Relaxed structures: P63mc CdSe(10-10) on F-43m SiC(110)

3 cells of CdSe(10-10) on 7 of SiC(110), with [1-210] along [001]; the film is strained by +1.8% and +0.5% in the plane and −1.1% along its normal. The learned potential PET-MAD placed the film on the substrate, for up to three pairs of terminations. DFT then relaxed up to 6 Å on each side of the interface, with the rest of the substrate held and the rest of the film rigid, and the same atoms of each slab alone.

The strained slab of P63mc CdSe(10-10) alone (36 Cd and 36 Se atoms), relaxed in r2SCAN+rVV10:
72
Lattice="0 4.3503 0 -21.5331 0 0 0 0 33.6" pbc="T T F"
Se -17.813 1.267 6.78
Se -10.633 1.267 6.776
Se -3.453 1.267 6.776
Cd -15.416 1.267 7.582
Cd -8.235 1.267 7.578
Cd -1.056 1.268 7.585
Cd -18.498 3.441 8.089
Cd -11.319 3.442 8.087
Cd -4.142 3.442 8.083
Se -21.244 3.443 8.163
Se -14.067 3.443 8.157
Se -6.889 3.442 8.155
Se -17.606 3.441 10.627
Se -10.43 3.441 10.625
Se -3.255 3.441 10.623
Cd -14.939 3.444 10.678
Cd -7.762 3.443 10.677
Cd -0.586 3.443 10.681
Se -21.165 1.269 11.845
Se -13.987 1.269 11.845
Se -6.809 1.269 11.845
Cd -18.493 1.264 11.854
Cd -11.315 1.264 11.854
Cd -4.137 1.264 11.854
Se -17.575 1.265 14.341
Cd -14.904 1.269 14.332
Se -10.397 1.265 14.341
Cd -7.726 1.269 14.332
Se -3.219 1.265 14.341
Cd -0.549 1.269 14.332
Se -21.165 3.444 15.551
Cd -18.493 3.439 15.56
Se -13.987 3.444 15.551
Cd -11.315 3.439 15.56
Se -6.809 3.444 15.551
Cd -4.137 3.439 15.56
Se -17.575 3.44 18.047
Cd -14.904 3.444 18.038
Se -10.397 3.44 18.047
Cd -7.726 3.444 18.038
Se -3.219 3.44 18.047
Cd -0.549 3.444 18.038
Se -21.165 1.269 19.256
Cd -18.493 1.264 19.266
Se -13.987 1.269 19.256
Cd -11.315 1.264 19.266
Se -6.809 1.269 19.256
Cd -4.137 1.264 19.266
Cd -14.904 1.269 21.743
Cd -7.726 1.269 21.743
Cd -0.549 1.269 21.743
Se -17.575 1.265 21.752
Se -10.397 1.265 21.752
Se -3.219 1.265 21.752
Cd -18.527 3.438 22.92
Cd -11.349 3.438 22.92
Cd -4.172 3.438 22.92
Se -21.196 3.444 22.975
Se -14.018 3.444 22.975
Se -6.84 3.444 22.975
Se -17.655 3.44 25.442
Se -10.477 3.44 25.442
Se -3.299 3.44 25.442
Cd -14.908 3.442 25.511
Cd -7.73 3.442 25.511
Cd -0.553 3.442 25.511
Cd -19.006 1.264 26.021
Cd -11.828 1.264 26.021
Cd -4.65 1.264 26.021
Se -21.405 1.266 26.824
Se -14.227 1.266 26.824
Se -7.049 1.266 26.824
